Relaxed crystal structures

Sb(PO4)(OH) (P-1), relaxed in r2SCAN:
{"group": "P-1", "cell": {"a": 5.193, "b": 5.568, "c": 7.663, "alpha": 107.5, "beta": 107.63, "gamma": 93.62}, "sites": [["Sb", "1a", 0, 0, 0], ["Sb", "1h", 0.5, 0.5, 0.5], ["H", "2i", 0.0568, 0.7087, 0.7078], ["P", "2i", 0.4064, 0.108, 0.7662], ["O", "2i", 0.0922, 0.3021, 0.2369], ["O", "2i", 0.2751, 0.8309, 0.141], ["O", "2i", 0.287, 0.1723, 0.9361], ["O", "2i", 0.3112, 0.8223, 0.6485], ["O", "2i", 0.3198, 0.2792, 0.6469]]}

ReSbO6 (P21/m), relaxed in r2SCAN:
{"group": "P2_1/m", "cell": {"a": 5.112, "b": 7.26, "c": 5.303, "beta": 90.03}, "sites": [["Re", "2a", 0, 0, 0], ["Sb", "2d", 0.5, 0, 0.5], ["O", "2e", 0.0964, 0.25, 0.9831], ["O", "2e", 0.3792, 0.25, 0.4782], ["O", "4f", 0.1886, 0.5512, 0.7133], ["O", "4f", 0.2917, 0.5519, 0.1924]]}

ReSbO6 (R-3), relaxed in r2SCAN:
{"group": "R-3", "cell": {"a": 5.06, "c": 13.174}, "sites": [["Re", "3a", 0, 0, 0], ["Sb", "3b", 0, 0, 0.5], ["O", "18f", 0.2704, 0.3234, 0.0808]]}

ReSbO6 (P4/mmm), relaxed in r2SCAN:
{"group": "P4/mmm", "cell": {"a": 5.38, "c": 3.773}, "sites": [["Re", "1a", 0, 0, 0], ["Sb", "1c", 0.5, 0.5, 0], ["O", "1b", 0, 0, 0.5], ["O", "1d", 0.5, 0.5, 0.5], ["O", "4j", 0.2406, 0.2406, 0]]}

ReSbO6 (Fm-3m), relaxed in r2SCAN:
{"group": "Fm-3m", "cell": {"a": 7.582}, "sites": [["Re", "4a", 0, 0, 0], ["Sb", "4b", 0.5, 0.5, 0.5], ["O", "24e", 0.2434, 0, 0]]}

PdSbO4 (P21/c), relaxed in r2SCAN:
{"group": "P2_1/c", "cell": {"a": 5.701, "b": 4.743, "c": 5.591, "beta": 112.38}, "sites": [["Pd", "2a", 0, 0, 0], ["Sb", "2d", 0.5, 0, 0.5], ["O", "4e", 0.1614, 0.1783, 0.3514], ["O", "4e", 0.3618, 0.7031, 0.6639]]}

PdSbO4 (P21/c), no spin, relaxed in r2SCAN:
{"group": "P2_1/c", "cell": {"a": 5.608, "b": 4.738, "c": 5.713, "beta": 112.91}, "sites": [["Pd", "2a", 0, 0, 0], ["Sb", "2d", 0.5, 0, 0.5], ["O", "4e", 0.1623, 0.1883, 0.3509], ["O", "4e", 0.3526, 0.7021, 0.6624]]}

CaAl2Sb2O7 (R32), relaxed in r2SCAN:
{"group": "R32", "cell": {"a": 5.271, "c": 22.7}, "sites": [["Ca", "3a", 0, 0, 0], ["Al", "6c", 0, 0, 0.4239], ["Sb", "6c", 0, 0, 0.2221], ["O", "3b", 0, 0, 0.5], ["O", "18f", -0.0004, 0.6311, 0.0654]]}

AgSbTeO6 (Imma), relaxed in r2SCAN:
{"group": "Imma", "cell": {"a": 7.176, "b": 7.205, "c": 10.21}, "sites": [["Ag", "4c", 0.25, 0.25, 0.25], ["Sb", "4a", 0, 0, 0], ["Te", "4d", 0.25, 0.25, 0.75], ["O", "4e", 0, 0.25, 0.0769], ["O", "4e", 0, 0.25, 0.6822], ["O", "16j", 0.1995, 0.0554, 0.8725]]}
